Relaxed structures from a DFT study of MeOH adsorbed on bare rutile SnO2(110)

They can include metastable forms and reference structures, such as a clean host or a free molecule. Learned potentials proposed many of the starting structures, and made any amorphous part.

A slab (CH4O97Sn48), relaxed in r2SCAN+rVV10 with the first 72 atoms held:
150
Lattice="11.7086 0 0 4.0184 10.9974 0 0 0 30" pbc="T T F"
O 7.163 0.916 5
O 9.784 2.749 5
O 12.405 4.582 5
O 3.318 6.415 5
O 5.939 8.248 5
O 8.56 10.081 5
Sn 5.852 0 6.164
Sn 8.473 1.833 6.164
Sn 11.095 3.666 6.164
Sn 13.716 5.498 6.164
Sn 4.628 7.331 6.164
Sn 7.25 9.164 6.164
O 9.682 0.104 6.285
O 4.644 1.728 6.286
O 12.303 1.937 6.285
O 7.265 3.561 6.286
O 3.216 3.77 6.285
O 9.886 5.394 6.286
O 5.837 5.603 6.285
O 12.507 7.226 6.286
O 8.458 7.436 6.285
O 3.42 9.059 6.286
O 11.079 9.269 6.285
O 6.041 10.892 6.286
Sn 11.706 0 6.57
Sn 2.619 1.833 6.57
Sn 5.24 3.666 6.57
Sn 7.861 5.498 6.57
Sn 10.482 7.331 6.57
Sn 13.104 9.164 6.57
O 7.163 0.916 7.616
O 9.784 2.749 7.616
O 12.405 4.582 7.616
O 3.318 6.415 7.616
O 5.939 8.248 7.616
O 8.56 10.08 7.616
O 11.706 0 8.556
O 2.619 1.833 8.556
O 5.24 3.666 8.556
O 7.861 5.499 8.556
O 10.482 7.332 8.556
O 13.103 9.165 8.556
Sn 7.163 0.916 9.634
Sn 9.784 2.749 9.634
Sn 12.405 4.582 9.634
Sn 3.317 6.415 9.634
Sn 5.939 8.248 9.634
Sn 8.56 10.081 9.634
O 9.226 0.756 9.745
O 5.099 1.077 9.744
O 11.848 2.589 9.745
O 7.72 2.91 9.744
O 2.76 4.421 9.745
O 10.341 4.743 9.744
O 5.381 6.254 9.745
O 12.962 6.576 9.744
O 8.002 8.087 9.745
O 3.875 8.409 9.744
O 10.623 9.92 9.745
O 6.496 10.242 9.744
Sn 1.308 0.916 9.898
Sn 3.929 2.749 9.898
Sn 6.551 4.582 9.898
Sn 9.172 6.415 9.898
Sn 11.793 8.248 9.898
Sn 14.414 10.081 9.898
O 11.706 0 11.166
O 2.619 1.833 11.166
O 5.24 3.666 11.166
O 7.861 5.498 11.166
O 10.482 7.331 11.166
O 13.104 9.164 11.166
O 7.152 0.924 11.715
O 9.787 2.777 11.719
O 12.395 4.599 11.735
O 3.291 6.422 11.721
O 5.934 8.26 11.716
O 8.553 10.09 11.72
Sn 5.846 0.007 12.986
Sn 8.472 1.838 12.966
Sn 11.102 3.68 13.023
Sn 13.702 5.498 13.028
Sn 4.622 7.334 12.969
Sn 7.243 9.172 12.986
O 9.64 0.165 13.103
O 12.264 1.996 13.131
O 3.174 3.827 13.133
O 5.794 5.663 13.105
O 8.414 7.5 13.123
O 11.034 9.332 13.123
Sn 11.699 0.011 13.249
O 4.68 1.677 13.155
O 7.3 3.509 13.156
O 9.917 5.352 13.178
Sn 7.849 5.507 13.238
O 12.535 7.182 13.177
Sn 10.473 7.345 13.244
O 3.458 9.01 13.156
Sn 13.1 9.178 13.239
O 6.076 10.841 13.156
Sn 2.613 1.842 13.253
Sn 5.233 3.676 13.251
O 7.168 0.903 14.327
O 9.785 2.703 14.306
O 3.359 6.403 14.313
O 5.95 8.237 14.328
O 8.563 10.075 14.332
O 12.419 4.56 14.384
O 11.681 0.038 15.27
O 2.61 1.845 15.274
O 5.219 3.699 15.271
O 7.781 5.565 15.252
O 10.416 7.428 15.274
O 13.072 9.26 15.251
Sn 7.153 0.913 16.31
Sn 9.768 2.745 16.281
Sn 3.324 6.43 16.293
Sn 5.946 8.252 16.312
Sn 8.545 10.101 16.312
Sn 12.379 4.625 16.434
O 10.297 4.692 16.361
O 13.02 6.599 16.366
O 9.168 0.817 16.645
O 5.129 1.035 16.584
O 11.768 2.66 16.648
O 7.74 2.859 16.555
O 2.726 4.517 16.626
Sn 9.153 6.4 16.648
O 3.917 8.374 16.558
O 6.524 10.196 16.584
Sn 1.288 0.944 16.713
Sn 3.91 2.781 16.719
Sn 6.541 4.587 16.722
O 5.345 6.329 16.651
O 7.98 8.158 16.671
Sn 11.816 8.265 16.652
O 10.563 9.966 16.667
Sn 14.414 10.094 16.722
O 2.6 1.856 17.887
O 5.251 3.65 17.892
O 7.901 5.473 17.872
O 10.626 7.129 17.857
O 13.107 9.139 17.871
O 4.024 10.993 17.892
H 11.421 6.06 18.326
O 12.063 5.191 18.462
H 10.443 4.094 19.206
H 12.067 3.351 19.394
C 11.5 4.279 19.425
H 11.585 4.734 20.41
